Relaxed structures from a DFT study of interstitial Cu at the Σ5 (001) twist grain boundary in diamond-cubic Si

They can include metastable forms and reference structures, such as a clean host or a free molecule. Learned potentials proposed many of the starting structures, and made any amorphous part.

A periodic cell (CuSi252, charge +1), relaxed in r2SCAN:
253
Lattice="8.6081 8.6081 0 -8.6081 8.6081 0 1.5371 -4.3035 33.903" pbc="T T T"
Si 1.14 3.513 0.188
Si 1.14 12.121 0.188
Si -6.32 10.158 0.428
Si 2.288 10.158 0.428
Si -2.65 10.709 0.697
Si 5.958 10.709 0.697
Si -1.783 5.955 0.92
Si -1.783 14.563 0.919
Si -3.617 7.39 1.315
Si 4.991 7.389 1.315
Si -7.922 8.693 1.313
Si 0.686 8.693 1.313
Si -5.45 5.954 1.706
Si 3.158 5.953 1.706
Si -4.583 10.706 1.929
Si 4.025 10.706 1.93
Si -0.912 1.555 2.197
Si -0.912 10.163 2.197
Si 0.24 3.514 2.437
Si 0.24 12.123 2.437
Si -6.942 7.287 2.931
Si 1.666 7.287 2.931
Si 3.607 4.063 3.065
Si -1.319 5.187 3.054
Si -3.726 8.905 3.147
Si 4.882 8.905 3.147
Si 3.608 12.672 3.065
Si -1.319 13.795 3.054
Si 1.775 3.249 4.26
Si -1.874 9.743 4.289
Si 6.734 9.744 4.289
Si 1.775 11.858 4.259
Si -3.236 4.717 4.368
Si 5.372 4.716 4.367
Si 0.056 6.453 4.389
Si 0.055 15.061 4.388
Si -5.382 8.111 4.467
Si 3.226 8.111 4.467
Si -6.129 9.989 5.644
Si 2.479 9.989 5.642
Si -2.545 2.939 5.697
Si -4.281 6.416 5.695
Si 4.327 6.415 5.694
Si -0.861 8.171 5.688
Si 7.748 8.171 5.688
Si -2.545 11.547 5.696
Si 0.89 4.771 5.784
Si 0.891 13.38 5.784
Si -2.592 7.327 7.044
Si 6.016 7.327 7.043
Si -4.336 10.758 7.022
Si 4.271 10.76 7.021
Si 0.831 0.482 7.065
Si -0.851 3.837 7.078
Si -5.971 5.576 7.099
Si 2.637 5.574 7.099
Si 0.832 9.09 7.064
Si -0.851 12.444 7.077
Si 3.449 3.85 8.438
Si -1.738 5.593 8.386
Si 6.871 5.593 8.384
Si -6.849 7.34 8.392
Si 1.76 7.339 8.389
Si -3.465 9.038 8.402
Si 5.142 9.038 8.398
Si 3.447 12.459 8.438
Si -0.017 2.149 8.489
Si -0.017 10.757 8.488
Si 0.014 6.456 9.71
Si 0.012 15.064 9.712
Si -1.767 1.265 9.807
Si 1.734 3.012 9.816
Si -3.453 4.756 9.764
Si 5.158 4.756 9.763
Si -5.15 8.176 9.801
Si 3.46 8.174 9.797
Si -1.764 9.874 9.809
Si 1.732 11.621 9.815
Si -2.643 3.03 11.1
Si 0.848 4.77 11.122
Si -0.834 8.124 11.134
Si 7.768 8.124 11.132
Si -2.639 11.639 11.101
Si 0.844 13.377 11.125
Si 2.587 1.278 11.16
Si -4.28 6.455 11.18
Si 4.334 6.455 11.178
Si 2.586 9.884 11.153
Si -0.893 3.832 12.414
Si -0.896 12.443 12.423
Si 0.848 0.436 12.509
Si 4.28 2.192 12.506
Si -6.071 5.666 12.508
Si 2.544 5.665 12.502
Si 0.856 9.043 12.512
Si 4.276 10.792 12.502
Si -2.484 7.227 12.553
Si 6.125 7.227 12.56
Si -3.227 9.102 13.735
Si 5.38 9.105 13.739
Si -0.062 2.153 13.814
Si 3.238 3.89 13.834
Si -0.057 10.76 13.817
Si 3.224 12.486 13.829
Si -1.779 5.358 13.933
Si 6.831 5.361 13.947
Si -6.756 7.471 13.911
Si 1.879 7.473 13.906
Si -4.907 8.33 15.037
Si 1.325 3.409 15.145
Si -3.607 4.519 15.119
Si 4.997 4.55 15.142
Si 3.727 8.312 15.06
Si 1.312 12.027 15.158
Si -1.669 1.321 15.278
Si -1.677 9.944 15.275
Si -0.231 5.093 15.744
Si -0.247 13.702 15.776
Si 0.9 -1.55 16.014
Si 0.918 7.051 15.996
Si -4.115 6.479 16.212
Si 4.582 6.514 16.283
Si -3.159 2.654 16.51
Si 5.445 2.665 16.507
Si -0.693 -0.08 16.904
Si 3.618 1.221 16.883
Si -0.691 8.505 16.878
Si 3.615 9.821 16.9
Si 1.779 2.647 17.285
Si 1.776 11.244 17.289
Si -5.981 6.496 17.527
Si 2.644 6.523 17.511
Si -2.363 7.019 17.668
Si 6.314 7.062 17.792
Si -1.155 5.065 17.975
Si 7.466 5.1 18.028
Si 0.31 1.305 18.528
Si 0.275 9.914 18.54
Si 5.901 3.431 18.645
Si 2.245 4.548 18.624
Si -2.705 3.407 18.659
Si -5.063 8.304 18.708
Si 3.499 8.315 18.739
Si 2.216 13.133 18.662
Cu -0.724 7.276 19.352
Si 0.41 5.297 19.857
Si -3.217 7.446 19.894
Si 5.348 7.478 19.885
Si 0.39 13.967 19.854
Si -1.31 2.145 19.98
Si -4.623 3.89 19.969
Si 3.983 3.891 19.966
Si -1.33 10.78 19.985
Si 1.891 0.481 20.055
Si 1.865 9.124 20.075
Si 1.105 -1.381 21.23
Si 2.947 2.191 21.302
Si -3.931 5.66 21.303
Si 4.678 5.67 21.288
Si 1.089 7.271 21.264
Si -2.246 9.072 21.296
Si 6.357 9.052 21.285
Si 2.951 10.814 21.323
Si -0.501 3.82 21.404
Si -0.483 12.449 21.389
Si -0.551 -0.473 22.638
Si 2.889 6.445 22.625
Si -5.725 6.458 22.623
Si 4.626 1.292 22.674
Si 1.26 3.025 22.719
Si -2.241 4.763 22.681
Si 6.37 4.763 22.668
Si -0.563 8.159 22.678
Si 4.641 9.896 22.669
Si 1.256 11.648 22.727
Si 0.35 1.262 23.998
Si -3.116 3.023 24.026
Si 5.495 3.03 24.018
Si 7.215 6.46 24.043
Si -4.862 8.172 24.009
Si 3.744 8.176 24.005
Si 0.356 9.891 24.02
Si -6.523 4.763 24.063
Si 2.079 4.754 24.058
Si -1.397 6.46 24.056
Si 2.048 0.432 25.399
Si -1.374 2.15 25.36
Si -4.813 3.879 25.422
Si 3.795 3.878 25.417
Si 0.338 5.606 25.39
Si 8.945 5.609 25.387
Si -3.138 7.315 25.375
Si 5.473 7.311 25.365
Si 2.052 9.041 25.405
Si -1.38 10.767 25.369
Si 1.19 -1.296 26.747
Si -2.268 0.429 26.714
Si -0.52 3.877 26.736
Si 8.088 3.884 26.74
Si 1.192 7.31 26.748
Si -2.266 9.04 26.719
Si 2.906 2.158 26.774
Si -3.944 5.605 26.766
Si 4.665 5.605 26.761
Si 2.909 10.767 26.78
Si -0.555 -0.452 28.074
Si 4.644 1.283 28.117
Si 1.179 3.043 28.134
Si -2.217 4.744 28.127
Si 6.389 4.746 28.128
Si -5.685 6.459 28.086
Si 2.926 6.458 28.085
Si -0.553 8.156 28.075
Si 4.647 9.89 28.118
Si 1.178 11.652 28.135
Si 0.271 1.276 29.41
Si 0.272 9.884 29.411
Si 3.764 -0.452 29.464
Si -3.105 3.022 29.465
Si 5.502 3.022 29.464
Si -6.522 4.78 29.487
Si 2.087 4.78 29.486
Si -1.353 6.459 29.51
Si 7.254 6.461 29.512
Si 3.765 8.156 29.463
Si 2.012 0.475 30.743
Si 2.013 9.083 30.743
Si -1.414 2.117 30.821
Si 7.193 2.117 30.82
Si -4.825 3.861 30.844
Si 3.783 3.861 30.845
Si -3.148 7.246 30.834
Si 5.46 7.247 30.836
Si 0.433 -2.921 30.894
Si 0.434 5.687 30.894
Si 2.854 2.149 32.142
Si -0.319 3.808 32.061
Si 8.288 3.808 32.061
Si 2.855 10.758 32.142
Si -2.455 0.419 32.158
Si -3.817 5.439 32.239
Si 4.79 5.439 32.24
Si -2.455 9.026 32.157
Si 1.139 -1.052 32.271
Si 1.14 7.556 32.271
Si -1.969 4.601 33.386
Si 6.638 4.601 33.386
Si -0.694 -0.237 33.464
Si 4.234 0.882 33.471
Si -0.694 8.371 33.463
Si 4.234 9.491 33.472
Si 1.244 2.987 33.596
Si 1.244 11.595 33.596

A periodic cell (CuSi252, charge +1), relaxed in r2SCAN:
253
Lattice="8.6081 8.6081 0 -8.6081 8.6081 0 1.5371 -4.3035 33.903" pbc="T T T"
Si 1.145 3.512 0.17
Si 1.145 12.121 0.169
Si -6.316 10.157 0.41
Si 2.292 10.158 0.41
Si -2.646 10.708 0.679
Si 5.962 10.709 0.68
Si -1.778 5.955 0.901
Si -1.779 14.563 0.901
Si -3.612 7.389 1.298
Si 4.996 7.389 1.298
Si -7.918 8.692 1.295
Si 0.69 8.694 1.294
Si -5.446 5.954 1.688
Si 3.162 5.953 1.688
Si -4.579 10.706 1.912
Si 4.029 10.706 1.912
Si -0.908 1.555 2.18
Si -0.908 10.163 2.18
Si 0.245 3.515 2.419
Si 0.244 12.124 2.418
Si -6.938 7.288 2.914
Si 1.67 7.288 2.912
Si 3.611 4.064 3.047
Si -1.315 5.188 3.037
Si 3.611 12.672 3.048
Si -1.316 13.796 3.037
Si -3.721 8.905 3.13
Si 4.886 8.905 3.13
Si 1.779 3.252 4.242
Si 1.777 11.859 4.241
Si -3.232 4.719 4.349
Si 5.375 4.718 4.35
Si -1.87 9.746 4.272
Si 6.737 9.745 4.271
Si 0.06 6.456 4.369
Si -5.378 8.113 4.449
Si 3.229 8.113 4.449
Si 0.059 15.062 4.37
Si -6.124 9.993 5.624
Si 2.481 9.992 5.623
Si -2.54 2.942 5.678
Si -4.276 6.419 5.676
Si 4.329 6.417 5.677
Si -0.856 8.173 5.67
Si 7.751 8.174 5.669
Si -2.541 11.549 5.679
Si 0.896 4.777 5.765
Si 0.894 13.382 5.766
Si 0.836 0.487 7.044
Si -2.587 7.331 7.027
Si 6.019 7.33 7.025
Si 0.836 9.092 7.048
Si -4.332 10.762 7.006
Si 4.273 10.763 7
Si -0.847 3.846 7.056
Si -5.967 5.579 7.08
Si 2.64 5.579 7.085
Si -0.847 12.447 7.059
Si 3.451 3.853 8.423
Si -1.734 5.599 8.37
Si 6.874 5.596 8.367
Si -6.842 7.347 8.37
Si 1.763 7.343 8.379
Si -3.46 9.042 8.385
Si 5.144 9.042 8.378
Si 3.452 12.462 8.418
Si -0.011 2.159 8.463
Si -0.017 10.758 8.471
Si -3.451 4.762 9.745
Si 5.164 4.754 9.748
Si 0.014 6.462 9.701
Si 0.019 15.07 9.687
Si -1.766 1.286 9.774
Si 1.733 3.018 9.8
Si -5.144 8.179 9.783
Si 3.466 8.183 9.787
Si -1.76 9.874 9.797
Si 1.737 11.621 9.792
Si 2.6 1.287 11.139
Si -2.636 3.041 11.082
Si 0.852 4.776 11.11
Si -0.838 8.126 11.129
Si 7.782 8.15 11.089
Si 2.586 9.891 11.143
Si -2.639 11.636 11.091
Si 0.855 13.383 11.097
Si 4.327 6.447 11.161
Si -4.274 6.46 11.164
Si -0.892 3.846 12.402
Si -0.874 12.435 12.388
Si 0.851 0.454 12.491
Si 4.278 2.194 12.503
Si -6.066 5.662 12.485
Si 2.542 5.672 12.499
Si 6.134 7.27 12.516
Si 0.857 9.044 12.502
Si 4.274 10.818 12.482
Si -2.489 7.227 12.552
Si -3.268 9.089 13.736
Si 5.366 9.123 13.716
Si -0.051 2.172 13.802
Si 3.237 3.896 13.828
Si -0.072 10.752 13.807
Si 3.234 12.502 13.825
Si 6.813 5.304 13.93
Si -1.776 5.361 13.933
Si -6.779 7.444 13.899
Si 1.872 7.476 13.905
Cu 7.937 7.289 14.453
Si 3.725 8.314 15.047
Si 1.322 3.43 15.147
Si -3.6 4.528 15.128
Si -4.927 8.304 15.077
Si 1.318 12.013 15.134
Si 4.98 4.551 15.165
Si -1.656 1.308 15.251
Si -1.69 9.916 15.264
Si -0.246 5.098 15.762
Si -0.233 13.671 15.816
Si 0.911 7.057 15.999
Si 0.981 -1.596 16.122
Si -4.009 6.499 16.263
Si 4.581 6.526 16.279
Si -3.159 2.637 16.501
Si 5.446 2.65 16.505
Si -0.688 -0.104 16.911
Si 3.608 1.221 16.902
Si -0.686 8.528 16.886
Si 3.611 9.821 16.886
Si 1.781 2.663 17.283
Si 1.776 11.261 17.281
Si 2.644 6.511 17.507
Si -5.875 6.477 17.579
Si -2.282 7.063 17.777
Si 6.307 7.056 17.796
Si -1.141 5.096 18.015
Si 7.451 5.095 18.048
Si 0.298 1.333 18.515
Si 0.289 9.927 18.514
Si -2.697 3.42 18.634
Si 5.898 3.411 18.647
Si 2.228 4.548 18.648
Si -5.083 8.332 18.748
Si 3.498 8.312 18.726
Si 2.224 13.125 18.672
Si 0.392 5.36 19.841
Si -3.238 7.473 19.879
Si 5.342 7.476 19.885
Si 0.394 13.965 19.855
Si -1.323 2.153 19.97
Si -4.611 3.874 19.966
Si 3.982 3.887 19.96
Si -1.318 10.762 19.974
Si 1.851 0.496 20.056
Si 1.852 9.107 20.052
Si 1.101 -1.381 21.228
Si 1.101 7.227 21.222
Si 2.947 2.189 21.299
Si -3.923 5.665 21.279
Si 4.679 5.664 21.286
Si -2.24 9.053 21.278
Si 6.36 9.052 21.275
Si 2.951 10.789 21.302
Si -0.477 3.83 21.368
Si -0.48 12.435 21.378
Si -0.552 -0.475 22.633
Si -5.716 6.452 22.607
Si 2.885 6.453 22.609
Si -0.547 8.133 22.635
Si 4.641 1.283 22.652
Si 1.261 3.029 22.707
Si -2.228 4.756 22.652
Si 6.377 4.757 22.656
Si 4.642 9.889 22.659
Si 1.265 11.636 22.709
Si 0.356 1.262 23.985
Si -3.11 3.024 24.002
Si 5.496 3.022 24.002
Si -6.518 4.757 24.043
Si 2.087 4.756 24.044
Si -1.389 6.453 24.031
Si 7.218 6.454 24.033
Si -4.854 8.169 23.991
Si 3.753 8.167 23.995
Si 0.359 9.87 23.987
Si -1.372 2.148 25.343
Si -1.372 10.755 25.342
Si 2.055 0.427 25.381
Si -4.806 3.875 25.402
Si 3.8 3.874 25.402
Si 0.343 5.602 25.372
Si 8.952 5.603 25.37
Si -3.129 7.308 25.353
Si 5.478 7.307 25.356
Si 2.056 9.036 25.385
Si 1.197 -1.301 26.729
Si -2.261 0.427 26.699
Si -0.514 3.874 26.719
Si 8.094 3.874 26.718
Si -3.938 5.601 26.746
Si 4.67 5.599 26.747
Si 1.197 7.306 26.73
Si -2.26 9.034 26.698
Si 2.912 2.153 26.758
Si 2.913 10.762 26.759
Si -0.548 -0.455 28.056
Si 4.651 1.278 28.098
Si 1.184 3.039 28.116
Si -2.212 4.74 28.108
Si 6.396 4.74 28.108
Si -5.678 6.455 28.068
Si 2.93 6.454 28.069
Si -0.548 8.153 28.057
Si 4.651 9.887 28.099
Si 1.183 11.648 28.116
Si 3.769 -0.456 29.445
Si 0.277 1.273 29.393
Si -3.101 3.018 29.446
Si 5.508 3.018 29.445
Si 3.77 8.152 29.445
Si 0.277 9.881 29.393
Si -6.517 4.777 29.468
Si 2.091 4.776 29.469
Si -1.348 6.456 29.492
Si 7.26 6.457 29.492
Si 2.018 0.472 30.726
Si 2.018 9.08 30.725
Si -1.41 2.114 30.802
Si 7.198 2.114 30.802
Si -4.82 3.858 30.826
Si 3.788 3.858 30.826
Si -3.143 7.244 30.816
Si 5.466 7.244 30.816
Si 0.439 -2.923 30.876
Si 0.439 5.684 30.876
Si -0.315 3.806 32.043
Si 8.293 3.806 32.043
Si -2.45 0.416 32.139
Si 2.86 2.148 32.124
Si -2.45 9.024 32.139
Si 2.859 10.756 32.124
Si -3.813 5.437 32.221
Si 4.795 5.437 32.221
Si 1.144 -1.054 32.253
Si 1.144 7.554 32.253
Si -0.689 -0.238 33.446
Si -1.965 4.6 33.368
Si 6.643 4.601 33.368
Si -0.689 8.37 33.446
Si 4.239 0.881 33.454
Si 4.239 9.49 33.454
Si 1.249 2.986 33.578
Si 1.249 11.593 33.578

A periodic cell (CuSi252, charge +1), relaxed in r2SCAN:
253
Lattice="8.6081 8.6081 0 -8.6081 8.6081 0 1.5371 -4.3035 33.903" pbc="T T T"
Si 1.119 3.508 0.189
Si 1.119 12.116 0.189
Si -6.342 10.153 0.429
Si 2.266 10.153 0.43
Si -2.672 10.703 0.698
Si 5.936 10.704 0.698
Si -1.804 5.95 0.921
Si -1.805 14.558 0.92
Si -3.638 7.384 1.316
Si 4.97 7.384 1.316
Si -7.943 8.688 1.315
Si 0.665 8.688 1.314
Si -5.47 5.948 1.707
Si 3.137 5.948 1.707
Si -4.604 10.7 1.931
Si 4.004 10.701 1.931
Si -0.933 1.55 2.198
Si -0.933 10.157 2.198
Si 0.219 3.51 2.438
Si 0.219 12.117 2.438
Si -6.962 7.282 2.932
Si 1.645 7.282 2.932
Si 3.587 4.058 3.066
Si -1.34 5.182 3.055
Si -3.747 8.899 3.148
Si 4.861 8.9 3.148
Si 3.587 12.667 3.066
Si -1.34 13.79 3.055
Si 1.755 3.244 4.26
Si -1.894 9.738 4.29
Si 6.713 9.739 4.289
Si 1.754 11.852 4.26
Si -3.256 4.711 4.368
Si 5.352 4.711 4.367
Si 0.035 6.448 4.389
Si 0.035 15.056 4.388
Si -5.402 8.106 4.468
Si 3.205 8.106 4.466
Si -6.149 9.985 5.643
Si 2.459 9.984 5.642
Si -2.565 2.934 5.697
Si -4.3 6.411 5.695
Si 4.308 6.411 5.693
Si -0.88 8.166 5.689
Si 7.729 8.167 5.686
Si -2.564 11.542 5.696
Si 0.871 4.767 5.784
Si 0.87 13.375 5.783
Si -2.61 7.32 7.045
Si 5.998 7.322 7.041
Si -4.355 10.754 7.022
Si 4.251 10.752 7.021
Si 0.811 0.478 7.064
Si -0.871 3.832 7.077
Si -5.991 5.57 7.098
Si 2.618 5.571 7.098
Si 0.812 9.085 7.064
Si -0.87 12.439 7.077
Si 3.428 3.847 8.437
Si -1.756 5.586 8.388
Si 6.851 5.589 8.383
Si -6.868 7.336 8.389
Si 1.742 7.336 8.389
Si -3.483 9.033 8.4
Si 5.126 9.032 8.398
Si 3.426 12.452 8.435
Si -0.038 2.145 8.488
Si -0.036 10.753 8.489
Si -0.002 6.45 9.711
Si -0.007 15.06 9.709
Si -1.785 1.262 9.808
Si 1.713 3.01 9.813
Si -3.475 4.745 9.76
Si 5.137 4.753 9.76
Si -5.168 8.171 9.796
Si 3.443 8.169 9.798
Si -1.782 9.868 9.808
Si 1.714 11.616 9.816
Si -2.666 3.023 11.104
Si 0.829 4.764 11.127
Si -0.85 8.119 11.133
Si 7.752 8.121 11.131
Si -2.657 11.637 11.095
Si 0.827 13.376 11.122
Si 2.567 1.275 11.151
Si -4.3 6.446 11.171
Si 4.312 6.449 11.18
Si 2.576 9.881 11.154
Si -0.92 3.836 12.415
Si -0.914 12.44 12.416
Si 0.833 0.435 12.506
Si 4.259 2.189 12.494
Si -6.088 5.664 12.505
Si 2.526 5.656 12.513
Si -2.501 7.208 12.543
Si 0.849 9.031 12.507
Si 4.256 10.791 12.515
Si 6.104 7.228 12.555
Si -3.248 9.092 13.703
Si 5.353 9.093 13.748
Si -0.094 2.149 13.803
Si 3.223 3.876 13.843
Si -0.05 10.762 13.798
Si 3.213 12.497 13.837
Si -1.801 5.355 13.945
Si 6.822 5.368 13.936
Si -6.762 7.476 13.908
Si 1.853 7.461 13.919
Si -4.895 8.308 15.029
Si 1.281 3.42 15.128
Si -3.635 4.548 15.142
Si 4.999 4.53 15.137
Si 3.703 8.291 15.072
Si -1.637 9.841 15.217
Si 1.301 12.031 15.157
Si -1.696 1.327 15.277
Si -0.272 5.09 15.776
Si -0.248 13.716 15.756
Si 0.894 -1.536 16.008
Si 0.893 7.041 16.014
Si -4.058 6.517 16.277
Si 4.553 6.483 16.304
Si -3.191 2.658 16.505
Si -3.035 11.224 16.463
Si -0.715 -0.078 16.895
Si 3.607 1.181 16.888
Si -0.7 8.503 16.912
Si 3.587 9.823 16.894
Si 1.666 2.639 17.268
Si 1.754 11.262 17.294
Si -5.989 6.507 17.514
Si 2.613 6.522 17.541
Cu 3.819 3.437 17.739
Si -2.33 7.063 17.785
Si 6.295 7.063 17.79
Si -1.196 5.094 18.023
Si 7.494 5.132 18.014
Si 0.264 9.929 18.525
Si 0.256 1.289 18.559
Si -2.736 3.413 18.65
Si 5.991 3.443 18.645
Si 2.094 4.611 18.742
Si -5.13 8.3 18.739
Si 3.483 8.33 18.74
Si 2.211 13.149 18.656
Si 0.259 5.401 19.904
Si -3.281 7.466 19.889
Si 5.335 7.491 19.879
Si 0.388 13.969 19.86
Si -1.357 2.159 19.991
Si -4.645 3.884 19.973
Si 3.929 3.903 20.042
Si -1.332 10.744 20.015
Si 1.841 0.49 20.075
Si 1.827 9.111 20.066
Si 1.08 -1.383 21.248
Si 2.906 2.176 21.339
Si -3.956 5.663 21.3
Si 4.678 5.698 21.299
Si 1.069 7.246 21.254
Si -2.288 9.043 21.298
Si 6.334 9.055 21.295
Si 2.921 10.799 21.314
Si -0.531 3.822 21.413
Si -0.497 12.445 21.389
Si -0.576 -0.473 22.65
Si -5.743 6.454 22.631
Si 2.861 6.454 22.623
Si 4.612 1.284 22.684
Si 1.222 3.033 22.738
Si -2.274 4.757 22.688
Si 6.359 4.76 22.672
Si -0.586 8.141 22.662
Si 4.61 9.893 22.672
Si 1.239 11.64 22.728
Si 0.324 1.26 24.01
Si -3.147 3.02 24.03
Si 5.471 3.029 24.022
Si -4.884 8.168 24.018
Si 3.724 8.171 24.011
Si 0.328 9.878 24.009
Si -6.546 4.758 24.066
Si 2.062 4.76 24.064
Si -1.42 6.455 24.056
Si 7.193 6.458 24.053
Si 2.026 0.428 25.405
Si -1.404 2.147 25.367
Si -4.84 3.874 25.429
Si 3.773 3.876 25.422
Si 0.316 5.604 25.392
Si 8.924 5.604 25.392
Si -3.158 7.309 25.38
Si 5.45 7.31 25.373
Si 2.025 9.036 25.402
Si -1.4 10.76 25.366
Si -2.29 0.425 26.721
Si -0.542 3.874 26.738
Si 8.066 3.877 26.741
Si -2.289 9.037 26.721
Si 1.168 -1.301 26.751
Si 2.884 2.155 26.779
Si -3.966 5.6 26.77
Si 4.642 5.602 26.767
Si 1.169 7.308 26.751
Si 2.881 10.76 26.782
Si -0.577 -0.456 28.078
Si 4.622 1.279 28.119
Si 1.156 3.04 28.136
Si -2.24 4.739 28.13
Si 6.367 4.741 28.13
Si -5.707 6.454 28.09
Si 2.902 6.455 28.089
Si -0.577 8.153 28.078
Si 4.621 9.885 28.12
Si 1.154 11.647 28.139
Si 0.249 1.272 29.413
Si 0.248 9.88 29.415
Si 3.742 -0.456 29.466
Si -3.128 3.017 29.466
Si 5.479 3.018 29.467
Si -6.545 4.775 29.49
Si 2.064 4.776 29.489
Si -1.375 6.456 29.513
Si 7.232 6.456 29.514
Si 3.741 8.151 29.467
Si 1.99 0.47 30.745
Si 1.99 9.078 30.746
Si -1.437 2.112 30.823
Si 7.17 2.112 30.823
Si -4.847 3.856 30.846
Si 3.76 3.856 30.846
Si -3.17 7.242 30.836
Si 5.438 7.242 30.837
Si 0.411 -2.926 30.897
Si 0.411 5.683 30.896
Si 2.833 2.145 32.144
Si -0.341 3.803 32.062
Si 8.266 3.803 32.063
Si 2.833 10.753 32.145
Si -2.476 0.413 32.16
Si -3.839 5.434 32.241
Si 4.769 5.434 32.241
Si -2.477 9.021 32.16
Si 1.118 -1.057 32.273
Si 1.117 7.551 32.273
Si -1.991 4.596 33.387
Si 6.617 4.596 33.388
Si -0.716 -0.242 33.465
Si 4.212 0.877 33.473
Si -0.716 8.366 33.465
Si 4.213 9.486 33.474
Si 1.222 2.982 33.597
Si 1.223 11.59 33.598
